Relaxed structures from a DFT study of CH3N(C)CH2CCH2 adsorbed on Ni(111)

They can include metastable forms and reference structures, such as a clean host or a free molecule. Learned potentials proposed many of the starting structures, and made any amorphous part.

A slab (C5H7NNi64, net moment 36.9 μB), relaxed in rev-vdW-DF2 with the first 32 atoms held:
77
Lattice="9.8909 0 0 -4.9455 8.5658 0 0 0 22.5" pbc="T T F"
Ni 0 0 6
Ni 2.473 0 6
Ni 4.946 0 6
Ni 7.418 0 6
Ni -1.236 2.141 6
Ni 1.236 2.141 6
Ni 3.709 2.141 6
Ni 6.182 2.141 6
Ni -2.473 4.283 6
Ni 0 4.283 6
Ni 2.473 4.283 6
Ni 4.946 4.283 6
Ni -3.709 6.424 6
Ni -1.236 6.424 6
Ni 1.236 6.424 6
Ni 3.709 6.424 6
Ni 0 1.428 8.019
Ni 2.473 1.428 8.019
Ni 4.946 1.428 8.019
Ni 7.418 1.428 8.019
Ni -1.236 3.569 8.019
Ni 1.236 3.569 8.019
Ni 3.709 3.569 8.019
Ni 6.182 3.569 8.019
Ni -2.473 5.71 8.019
Ni 0 5.71 8.019
Ni 2.473 5.71 8.019
Ni 4.946 5.71 8.019
Ni -3.709 7.852 8.019
Ni -1.236 7.852 8.019
Ni 1.236 7.852 8.019
Ni 3.709 7.852 8.019
Ni 1.243 0.71 10.019
Ni 3.712 0.706 10.032
Ni 6.187 0.708 10.029
Ni 8.665 0.713 10.026
Ni 4.948 2.85 10.03
Ni -0.004 2.876 10.034
Ni 2.486 2.852 10.011
Ni 7.422 2.855 10.024
Ni 1.246 4.985 10.042
Ni 3.712 4.985 10.04
Ni 6.191 4.996 10.031
Ni 0.007 7.129 10.034
Ni 4.951 7.132 10.026
Ni -1.218 4.991 10.052
Ni -2.461 7.143 10.051
Ni 2.466 7.121 10.051
Ni 7.435 0.001 12.028
Ni 1.228 2.141 12.01
Ni 6.198 2.134 12.029
Ni 8.647 2.127 12.012
Ni 4.971 4.27 12.031
Ni 7.42 4.269 12.028
Ni -3.702 6.417 12.032
Ni -1.256 6.423 12.032
Ni 3.741 6.413 12.023
Ni 4.93 8.545 12.022
Ni 0.034 8.558 12.021
Ni 3.75 2.118 12.084
Ni 2.538 4.265 12.1
Ni 1.237 6.442 12.081
Ni 0.013 4.26 12.163
Ni -2.457 8.541 12.155
C 2.403 1.446 13.249
C 1.425 4.056 13.603
C 0.671 5.272 13.785
H 1.278 6.249 13.825
N 2.283 1.865 14.513
H -0.099 5.344 14.57
C 1.583 3.124 14.785
H 0.579 2.893 15.2
H 3.28 0.203 15.266
C 2.721 1.065 15.647
H 2.149 3.653 15.576
H 1.853 0.706 16.226
H 3.368 1.665 16.305

A slab (C5H7NNi64, net moment 36.9 μB), relaxed in rev-vdW-DF2 with the first 32 atoms held:
77
Lattice="9.8909 0 0 -4.9455 8.5658 0 0 0 22.5" pbc="T T F"
Ni 0 0 6
Ni 2.473 0 6
Ni 4.946 0 6
Ni 7.418 0 6
Ni -1.236 2.141 6
Ni 1.236 2.141 6
Ni 3.709 2.141 6
Ni 6.182 2.141 6
Ni -2.473 4.283 6
Ni 0 4.283 6
Ni 2.473 4.283 6
Ni 4.946 4.283 6
Ni -3.709 6.424 6
Ni -1.236 6.424 6
Ni 1.236 6.424 6
Ni 3.709 6.424 6
Ni 0 1.428 8.019
Ni 2.473 1.428 8.019
Ni 4.946 1.428 8.019
Ni 7.418 1.428 8.019
Ni -1.236 3.569 8.019
Ni 1.236 3.569 8.019
Ni 3.709 3.569 8.019
Ni 6.182 3.569 8.019
Ni -2.473 5.71 8.019
Ni 0 5.71 8.019
Ni 2.473 5.71 8.019
Ni 4.946 5.71 8.019
Ni -3.709 7.852 8.019
Ni -1.236 7.852 8.019
Ni 1.236 7.852 8.019
Ni 3.709 7.852 8.019
Ni 1.24 0.702 10.04
Ni 3.718 0.713 10.031
Ni 8.664 0.703 10.042
Ni 2.479 2.849 10.026
Ni 7.425 2.846 10.034
Ni -1.231 4.991 10.029
Ni 1.247 4.996 10.026
Ni 3.716 4.994 10.02
Ni 6.185 4.989 10.032
Ni -2.47 7.133 10.029
Ni 0.004 7.138 10.024
Ni 4.958 7.136 10.011
Ni 2.469 7.159 10.034
Ni 6.2 0.708 10.052
Ni -0.007 2.839 10.051
Ni 4.957 2.86 10.052
Ni 1.269 2.13 12.023
Ni 3.716 2.134 12.032
Ni 6.163 2.141 12.032
Ni -2.438 4.276 12.021
Ni 0.017 4.284 12.028
Ni 2.458 4.262 12.022
Ni -1.22 6.417 12.029
Ni 1.229 6.41 12.012
Ni 3.701 6.425 12.011
Ni -2.447 8.553 12.031
Ni 0.002 8.552 12.028
Ni -1.235 2.16 12.081
Ni -3.668 6.401 12.084
Ni -4.88 8.548 12.1
Ni 4.962 4.259 12.155
Ni 2.486 8.543 12.163
C 4.877 5.73 13.249
C 3.899 8.34 13.603
C 8.089 0.99 13.785
H 8.696 1.967 13.826
N 4.761 6.15 14.513
H 7.32 1.061 14.571
C 4.059 7.409 14.785
H 3.057 7.177 15.203
H 5.77 4.495 15.263
C 5.215 5.359 15.646
H 4.627 7.939 15.575
H 4.357 5.004 16.241
H 5.872 5.965 16.291

A slab (C5H7NNi64, net moment 36.9 μB), relaxed in rev-vdW-DF2 with the first 32 atoms held:
77
Lattice="9.8909 0 0 -4.9455 8.5658 0 0 0 22.5" pbc="T T F"
Ni 0 0 6
Ni 2.473 0 6
Ni 4.946 0 6
Ni 7.418 0 6
Ni -1.236 2.141 6
Ni 1.236 2.141 6
Ni 3.709 2.141 6
Ni 6.182 2.141 6
Ni -2.473 4.283 6
Ni 0 4.283 6
Ni 2.473 4.283 6
Ni 4.946 4.283 6
Ni -3.709 6.424 6
Ni -1.236 6.424 6
Ni 1.236 6.424 6
Ni 3.709 6.424 6
Ni 0 1.428 8.019
Ni 2.473 1.428 8.019
Ni 4.946 1.428 8.019
Ni 7.418 1.428 8.019
Ni -1.236 3.569 8.019
Ni 1.236 3.569 8.019
Ni 3.709 3.569 8.019
Ni 6.182 3.569 8.019
Ni -2.473 5.71 8.019
Ni 0 5.71 8.019
Ni 2.473 5.71 8.019
Ni 4.946 5.71 8.019
Ni -3.709 7.852 8.019
Ni -1.236 7.852 8.019
Ni 1.236 7.852 8.019
Ni 3.709 7.852 8.019
Ni 1.225 0.718 10.021
Ni 3.721 0.713 10.014
Ni 6.192 0.712 10.027
Ni 8.666 0.715 10.044
Ni 7.439 2.85 10.042
Ni 0.011 2.854 10.044
Ni 4.952 2.855 10.025
Ni -1.228 5 10.043
Ni 1.243 4.994 10.029
Ni 3.714 4.991 10.03
Ni 6.192 4.996 10.024
Ni -2.469 7.135 10.005
Ni -0.004 7.131 10.049
Ni 2.483 7.137 10.03
Ni 4.955 7.14 10.037
Ni 2.458 2.835 10.065
Ni 2.494 0.043 12.001
Ni 4.979 0.015 12.022
Ni 6.185 2.143 12.025
Ni 3.743 2.156 12.021
Ni 0.024 4.311 12.031
Ni 2.492 4.288 12.034
Ni 4.952 4.279 12.029
Ni 7.415 4.273 12.02
Ni 1.252 6.423 12.034
Ni 3.714 6.413 12.028
Ni 2.47 8.552 12.023
Ni -1.246 2.176 12.079
Ni -1.215 6.42 12.149
Ni 6.181 6.399 12.072
Ni 4.938 8.525 12.107
Ni 1.256 2.142 12.186
C -2.462 7.235 13.229
C 0.703 0.817 13.619
H -1.104 2.07 13.825
C 0.046 2.082 13.807
N -2.755 7.544 14.497
H 0.37 2.777 14.598
C 1.448 0.209 14.786
H 2.151 0.963 15.2
H -1.783 5.86 15.234
C -2.242 6.777 15.622
H -4.23 8.54 15.583
H -1.481 7.356 16.173
H -3.064 6.518 16.308

A slab (C5H7NNi64, net moment 36.6 μB), relaxed in rev-vdW-DF2 with the first 32 atoms held:
77
Lattice="9.8909 0 0 -4.9455 8.5658 0 0 0 22.5" pbc="T T F"
Ni 0 0 6
Ni 2.473 0 6
Ni 4.946 0 6
Ni 7.418 0 6
Ni -1.236 2.141 6
Ni 1.236 2.141 6
Ni 3.709 2.141 6
Ni 6.182 2.141 6
Ni -2.473 4.283 6
Ni 0 4.283 6
Ni 2.473 4.283 6
Ni 4.946 4.283 6
Ni -3.709 6.424 6
Ni -1.236 6.424 6
Ni 1.236 6.424 6
Ni 3.709 6.424 6
Ni 0 1.428 8.019
Ni 2.473 1.428 8.019
Ni 4.946 1.428 8.019
Ni 7.418 1.428 8.019
Ni -1.236 3.569 8.019
Ni 1.236 3.569 8.019
Ni 3.709 3.569 8.019
Ni 6.182 3.569 8.019
Ni -2.473 5.71 8.019
Ni 0 5.71 8.019
Ni 2.473 5.71 8.019
Ni 4.946 5.71 8.019
Ni -3.709 7.852 8.019
Ni -1.236 7.852 8.019
Ni 1.236 7.852 8.019
Ni 3.709 7.852 8.019
Ni 1.236 0.711 10.001
Ni 3.728 0.718 10.004
Ni 6.194 0.715 10.028
Ni 8.662 0.716 10.03
Ni 0.011 2.848 10.047
Ni 4.956 2.856 10.023
Ni 7.432 2.87 10.045
Ni 1.237 4.992 10.035
Ni 3.715 4.992 10.033
Ni 6.195 4.99 10.037
Ni -2.47 7.116 10.007
Ni -0.008 7.129 10.049
Ni 2.478 7.136 10.034
Ni 4.956 7.133 10.042
Ni 2.465 2.842 10.056
Ni -1.233 5 10.064
Ni 2.533 -0.001 11.959
Ni 4.982 0.002 12.023
Ni 6.194 2.139 12.026
Ni 8.642 2.149 12.026
Ni 3.75 2.153 12.017
Ni 0.028 4.27 12.031
Ni 2.477 4.276 12.04
Ni 4.938 4.279 12.018
Ni 1.232 6.418 12.036
Ni 3.709 6.416 12.03
Ni 2.48 8.558 12.031
Ni -3.696 6.409 12.105
Ni 4.935 8.548 12.072
Ni 1.249 2.121 12.182
Ni -2.459 4.269 12.162
Ni -1.256 6.475 12.177
C 1.345 0.585 13.234
C -2.564 6.457 13.626
C -2.356 5.033 13.972
H -1.385 4.774 14.429
N 1.552 0.168 14.487
H 6.705 4.568 14.538
C -2.851 7.393 14.78
H 0.886 1.974 15.287
H -1.909 7.536 15.349
H -3.563 6.892 15.467
C 1.407 1.07 15.623
H 2.397 1.351 16.021
H 0.826 0.58 16.42

A slab (C5H7NNi64, net moment 37.2 μB), relaxed in rev-vdW-DF2 with the first 32 atoms held:
77
Lattice="9.8909 0 0 -4.9455 8.5658 0 0 0 22.5" pbc="T T F"
Ni 0 0 6
Ni 2.473 0 6
Ni 4.946 0 6
Ni 7.418 0 6
Ni -1.236 2.141 6
Ni 1.236 2.141 6
Ni 3.709 2.141 6
Ni 6.182 2.141 6
Ni -2.473 4.283 6
Ni 0 4.283 6
Ni 2.473 4.283 6
Ni 4.946 4.283 6
Ni -3.709 6.424 6
Ni -1.236 6.424 6
Ni 1.236 6.424 6
Ni 3.709 6.424 6
Ni 0 1.428 8.019
Ni 2.473 1.428 8.019
Ni 4.946 1.428 8.019
Ni 7.418 1.428 8.019
Ni -1.236 3.569 8.019
Ni 1.236 3.569 8.019
Ni 3.709 3.569 8.019
Ni 6.182 3.569 8.019
Ni -2.473 5.71 8.019
Ni 0 5.71 8.019
Ni 2.473 5.71 8.019
Ni 4.946 5.71 8.019
Ni -3.709 7.852 8.019
Ni -1.236 7.852 8.019
Ni 1.236 7.852 8.019
Ni 3.709 7.852 8.019
Ni 1.238 0.712 10.023
Ni 3.715 0.707 10.028
Ni 6.189 0.707 10.029
Ni 7.429 2.848 10.028
Ni 0.003 2.853 10.048
Ni 2.477 2.867 10.043
Ni 4.953 2.852 10.027
Ni -1.227 4.989 10.021
Ni 1.244 4.991 10.038
Ni 3.718 4.999 10.02
Ni 6.189 4.999 10.015
Ni -2.464 7.131 10.021
Ni 4.937 7.137 10.034
Ni 8.658 0.724 10.054
Ni 0.026 7.121 10.052
Ni 2.466 7.131 10.053
Ni 0.006 0 12.032
Ni 4.949 0.004 12.03
Ni 7.426 0.008 12.036
Ni 1.27 2.09 12.017
Ni 3.731 2.114 12.026
Ni 6.165 2.114 12.032
Ni 2.562 4.254 12.047
Ni 4.989 4.275 12.008
Ni 7.391 4.269 12.046
Ni -3.704 6.422 12.017
Ni 3.736 6.44 12.044
Ni -1.257 6.463 12.003
Ni -2.469 8.554 12.028
Ni 0.034 4.261 12.115
Ni 8.64 2.127 12.182
Ni 1.228 6.44 12.176
C -1.255 3.619 13.289
C 0.625 5.258 13.608
H 2.64 4.357 13.741
C 2.05 5.371 13.725
H 2.503 5.968 14.533
N -1.213 4.051 14.569
C -0.353 5.228 14.772
H -0.993 6.136 14.792
H 7.081 2.881 15.215
C 7.581 3.815 15.498
H 6.848 4.641 15.455
H 0.164 5.147 15.745
H -1.917 3.729 16.521
